Relaxed structures: InP/Hg0.0625Cd0.9375S on InP(110)

Each layer is strained to the substrate's lattice, and an alloy is one quasirandom cell.

A superlattice of the two layers (Cd30Hg2In32P32S32), relaxed in r2SCAN:
128
Lattice="8.3226 0 0 0 11.77 0 0 0 33.174" pbc="T T T"
P 2.081 4.478 1.027
P 6.242 4.478 1.027
P 2.081 10.364 1.029
P 6.242 10.364 1.029
In 0 0.024 1.109
In 4.161 0.024 1.108
In 0 5.909 1.108
In 4.161 5.908 1.108
P 0 1.583 3.115
P 4.161 1.583 3.116
In 2.081 3.057 3.124
In 6.242 3.057 3.124
P 0 7.467 3.116
P 4.161 7.467 3.116
In 2.081 8.941 3.125
In 6.242 8.941 3.125
In 0 0.107 5.196
In 4.161 0.108 5.198
P 2.081 4.521 5.21
P 6.242 4.521 5.21
In 0 5.993 5.198
In 4.161 5.993 5.198
P 2.081 10.406 5.211
P 6.242 10.406 5.211
P 0 1.582 7.273
P 4.161 1.58 7.278
In 2.081 3.051 7.288
In 6.242 3.051 7.288
P 0 7.465 7.279
P 4.161 7.465 7.277
In 2.081 8.936 7.289
In 6.242 8.936 7.289
In 0 0.108 9.349
In 4.161 0.108 9.357
P 2.081 4.524 9.367
P 6.242 4.524 9.367
In 0 5.994 9.358
In 4.161 5.994 9.356
P 2.08 10.408 9.368
P 6.242 10.408 9.368
P 0 1.582 11.424
P 4.161 1.579 11.437
In 2.082 3.052 11.447
In 6.24 3.052 11.447
P 0 7.465 11.437
P 4.161 7.468 11.432
In 2.081 8.937 11.449
In 6.242 8.937 11.449
In 0 0.095 13.489
In 4.161 0.116 13.522
P 2.084 4.533 13.525
P 6.239 4.533 13.525
In 0 6.006 13.525
In 4.161 6.011 13.519
P 2.085 10.406 13.537
P 6.238 10.406 13.537
P 0 1.591 15.541
In 2.11 2.99 15.541
In 6.212 2.99 15.541
P 4.161 1.525 15.63
P 0 7.423 15.623
P 4.161 7.422 15.622
In 2.08 8.856 15.556
In 6.243 8.856 15.556
Hg 0 0.091 17.477
Cd 0 5.872 17.613
Cd 4.161 5.877 17.618
Cd 4.161 11.738 17.623
S 2.082 4.344 17.685
S 6.241 4.344 17.685
S 2.074 10.23 17.686
S 6.249 10.23 17.686
Cd 2.076 2.81 19.746
Cd 6.247 2.81 19.746
Cd 2.076 8.707 19.74
Cd 6.247 8.707 19.74
S 0 1.357 19.76
S 4.161 1.361 19.761
S 0 7.243 19.763
S 4.161 7.252 19.763
S 2.082 4.307 21.8
S 6.24 4.307 21.8
Cd 0 5.764 21.824
Cd 4.161 5.768 21.821
S 2.083 10.189 21.804
S 6.24 10.189 21.804
Cd 0 11.643 21.812
Cd 4.161 11.652 21.824
S 0 1.374 23.865
S 4.161 1.366 23.885
Cd 2.083 2.83 23.868
Cd 6.24 2.83 23.868
S 0 7.247 23.886
S 4.161 7.246 23.885
Cd 2.08 8.708 23.866
Cd 6.242 8.708 23.866
S 2.081 4.307 25.936
S 6.242 4.307 25.936
S 2.097 10.178 25.938
S 6.225 10.178 25.938
Cd 0 5.768 25.952
Cd 4.161 5.77 25.952
Hg 0 11.655 25.952
Cd 4.161 11.663 25.952
S 0 1.376 28.04
S 4.161 1.363 28.023
Cd 2.085 2.828 27.998
Cd 6.238 2.828 27.998
S 0 7.244 28.023
S 4.161 7.242 28.025
Cd 2.08 8.704 28.003
Cd 6.242 8.704 28.003
S 2.081 4.303 30.065
S 6.241 4.303 30.065
Cd 0 5.758 30.084
Cd 4.161 5.759 30.088
S 2.081 10.186 30.063
S 6.242 10.186 30.063
Cd 0 11.641 30.085
Cd 4.161 11.644 30.082
S 0 1.399 32.145
S 4.161 1.399 32.143
S 0 7.286 32.144
S 4.161 7.287 32.146
Cd 2.08 2.925 32.212
Cd 6.242 2.925 32.212
Cd 2.08 8.812 32.213
Cd 6.242 8.812 32.213
